Relaxed structures: P-4m2 InGaSb2(100) [zincblende (110)] on Cmcm YBO3(100)

2 cells of InGaSb2(100) on 1 of YBO3(100), with [001] along [010]; the film is strained by +2.1% and −0.8% in the plane and −0.6% along its normal. The learned potential PET-MAD placed the film on the substrate, for up to three pairs of terminations. DFT then relaxed up to 6 Å on each side of the interface, with the rest of the substrate held and the rest of the film rigid, and the same atoms of each slab alone.

The strained slab of P-4m2 InGaSb2(100) [zincblende (110)] alone (10 Ga, 10 In and 20 Sb atoms), relaxed in r2SCAN+rVV10:
40
Lattice="6.5191 0 0 0 8.8158 0 0 0 33.6" pbc="T T F"
Sb 4.205 3.233 6.615
Sb 4.205 7.641 6.615
In 5.718 1.029 7.357
In 5.718 5.437 7.357
Sb 1.427 1.031 9.016
Ga 2.959 3.235 8.971
Sb 1.427 5.439 9.016
Ga 2.959 7.643 8.972
In 6.172 1.032 11.232
Sb 4.417 3.236 11.231
In 6.172 5.44 11.232
Sb 4.417 7.644 11.231
Sb 1.394 1.031 13.441
Ga 2.911 3.235 13.441
Sb 1.394 5.439 13.441
Ga 2.911 7.643 13.441
In 6.17 1.031 15.65
Sb 4.428 3.235 15.65
In 6.17 5.439 15.65
Sb 4.428 7.643 15.65
Sb 1.394 1.031 17.859
Ga 2.911 3.235 17.859
Sb 1.394 5.439 17.859
Ga 2.911 7.643 17.859
In 6.17 1.031 20.068
Sb 4.428 3.235 20.068
In 6.17 5.439 20.068
Sb 4.428 7.643 20.068
Sb 1.394 1.031 22.277
Ga 2.911 3.235 22.277
Sb 1.394 5.439 22.277
Ga 2.911 7.643 22.277
Sb 4.489 3.232 24.428
Sb 4.489 7.64 24.428
In 6.248 1.03 24.589
In 6.248 5.438 24.589
Ga 2.479 3.23 26.122
Ga 2.479 7.638 26.122
Sb 1.274 1.026 26.984
Sb 1.274 5.434 26.984

The interface (24 B, 10 Ga, 10 In, 72 O, 20 Sb and 24 Y atoms), relaxed in r2SCAN+rVV10:
160
Lattice="6.5191 0 0 0 8.8158 0 0 0 57.6" pbc="T T F"
O 2.041 0.922 7.207
O 2.041 3.487 7.209
O 4.481 5.329 7.205
O 4.48 7.894 7.205
Y -0.001 0 7.536
Y 0.003 4.41 7.535
B 1.791 2.205 7.772
B 4.728 6.612 7.77
O 0.221 2.204 7.947
O 6.301 6.612 7.947
Y 3.259 0 9
Y 3.26 4.408 9.003
O 2.461 2.203 9.149
O 4.06 6.611 9.148
O 5.298 0.928 9.239
B 5.988 2.205 9.243
O 5.303 3.486 9.241
O 1.223 5.336 9.241
B 0.532 6.613 9.245
O 1.217 7.893 9.242
O 0.357 2.203 10.419
O 6.162 6.61 10.42
B 1.883 2.203 10.546
B 4.636 6.611 10.545
Y 0 0 11.165
O 2.224 0.961 11.169
O 2.225 3.446 11.167
Y 0 4.407 11.165
O 4.294 5.369 11.168
O 4.295 7.854 11.168
Y 3.26 0 12.924
O 5.487 0.953 12.866
O 5.487 3.455 12.866
Y 3.26 4.408 12.924
O 1.032 5.361 12.866
O 1.032 7.862 12.866
B 5.127 2.204 13.485
B 1.392 6.612 13.485
O 3.627 2.204 13.62
O 2.892 6.612 13.62
Y 0 0 14.851
O 2.052 0.935 14.851
B 2.76 2.204 14.851
O 5.753 2.204 14.851
O 2.052 3.472 14.851
Y 0 4.408 14.851
O 4.467 5.343 14.851
O 0.766 6.612 14.851
B 3.759 6.612 14.851
O 4.467 7.88 14.851
O 3.627 2.204 16.081
O 2.892 6.612 16.081
B 5.127 2.204 16.216
B 1.392 6.612 16.216
Y 3.26 0 16.778
O 5.487 0.953 16.835
O 5.487 3.455 16.835
Y 3.26 4.408 16.778
O 1.032 5.361 16.835
O 1.032 7.862 16.835
O 2.228 0.953 18.521
O 2.228 3.455 18.521
O 4.291 5.361 18.521
O 4.291 7.862 18.521
Y 0 0 18.578
Y 0 4.408 18.578
B 1.868 2.204 19.139
B 4.651 6.612 19.139
O 0.368 2.204 19.274
O 6.152 6.612 19.274
Y 3.26 0 20.505
O 5.312 0.935 20.505
O 2.494 2.204 20.505
B 6.02 2.204 20.505
O 5.312 3.472 20.505
Y 3.26 4.408 20.505
O 1.207 5.343 20.505
B 0.499 6.612 20.505
O 4.026 6.612 20.505
O 1.207 7.88 20.505
O 0.368 2.204 21.735
O 6.152 6.612 21.735
B 1.868 2.204 21.871
B 4.651 6.612 21.871
Y 0 0 22.432
Y 0 4.408 22.432
O 2.228 0.953 22.489
O 2.228 3.455 22.489
O 4.291 5.361 22.489
O 4.291 7.862 22.489
O 5.399 3.421 24.051
O 5.507 0.935 24.18
Y 3.268 4.363 24.223
O 1.06 7.831 24.185
Y 3.267 8.774 24.224
O 0.973 5.349 24.284
B 5.133 2.215 24.749
O 3.626 2.143 24.93
B 1.387 6.595 24.856
O 2.89 6.55 24.95
Y 0.016 0.018 26.11
O 5.777 2.316 26.08
O 2.067 3.423 26.136
B 3.78 6.579 26.143
O 4.51 7.814 26.077
O 2.107 0.888 26.239
B 2.794 2.181 26.166
O 4.465 5.284 26.202
Y 0.082 4.443 26.333
O 0.811 6.702 26.284
O 3.668 2.253 27.387
O 2.97 6.662 27.399
B 5.203 2.138 27.454
B 1.477 6.566 27.674
O 5.493 0.817 27.85
Y 3.308 4.434 27.994
Y 3.398 8.795 27.975
O 1.238 5.244 28.133
O 5.648 3.29 28.202
O 1.162 7.734 28.489
Ga 5.823 3.266 30.22
Ga 0.136 7.753 30.2
Sb 4.883 5.745 30.3
Sb 4.756 0.863 30.595
Sb 1.394 3.287 32.264
In 3.184 5.486 32.533
Sb 1.46 7.683 32.546
In 3.108 1.107 32.807
Ga 0.01 3.305 34.636
Sb 4.914 5.436 34.736
Ga 6.393 7.658 34.72
Sb 4.991 1.116 34.838
In 3.179 1.061 36.942
Sb 1.437 3.265 36.942
In 3.179 5.469 36.942
Sb 1.437 7.673 36.942
Sb 4.922 1.061 39.151
Ga 6.439 3.265 39.151
Sb 4.922 5.469 39.151
Ga 6.439 7.673 39.151
In 3.179 1.061 41.36
Sb 1.437 3.265 41.36
In 3.179 5.469 41.36
Sb 1.437 7.673 41.36
Sb 4.922 1.061 43.569
Ga 6.439 3.265 43.569
Sb 4.922 5.469 43.569
Ga 6.439 7.673 43.569
In 3.179 1.061 45.778
Sb 1.437 3.265 45.778
In 3.179 5.469 45.778
Sb 1.437 7.673 45.778
Sb 4.966 1.057 47.987
Ga 6.489 3.261 48.04
Sb 4.966 5.465 47.987
Ga 6.489 7.669 48.04
In 2.725 1.054 49.635
In 2.725 5.462 49.635
Sb 1.234 3.258 50.398
Sb 1.234 7.666 50.398

The strained slab of P-4m2 InGaSb2(100) [zincblende (110)] alone (10 Ga, 10 In and 20 Sb atoms), relaxed in r2SCAN+rVV10:
40
Lattice="6.5191 0 0 0 8.8158 0 0 0 33.6" pbc="T T F"
Sb 4.788 1.036 6.595
Sb 4.788 5.443 6.594
Ga 5.987 3.24 7.471
Ga 5.987 7.647 7.471
In 3.228 1.038 8.982
In 3.228 5.446 8.981
Sb 1.477 3.243 9.186
Sb 1.477 7.65 9.186
Sb 4.902 1.038 11.288
Sb 4.901 5.446 11.287
Ga 6.43 3.242 11.365
Ga 6.431 7.649 11.365
In 3.191 1.038 13.539
Sb 1.449 3.242 13.539
In 3.191 5.446 13.539
Sb 1.449 7.65 13.539
Sb 4.934 1.038 15.748
Ga 6.451 3.242 15.748
Sb 4.934 5.446 15.748
Ga 6.451 7.65 15.748
In 3.191 1.038 17.957
Sb 1.449 3.242 17.957
In 3.191 5.446 17.957
Sb 1.449 7.65 17.957
Sb 4.934 1.038 20.166
Ga 6.451 3.242 20.166
Sb 4.934 5.446 20.166
Ga 6.451 7.65 20.166
In 3.191 1.038 22.375
Sb 1.449 3.242 22.375
In 3.191 5.446 22.375
Sb 1.449 7.65 22.375
Sb 4.978 1.034 24.585
Ga 6.501 3.239 24.637
Sb 4.978 5.442 24.585
Ga 6.501 7.646 24.637
In 2.737 1.032 26.232
In 2.737 5.44 26.232
Sb 1.246 3.235 26.995
Sb 1.246 7.643 26.995
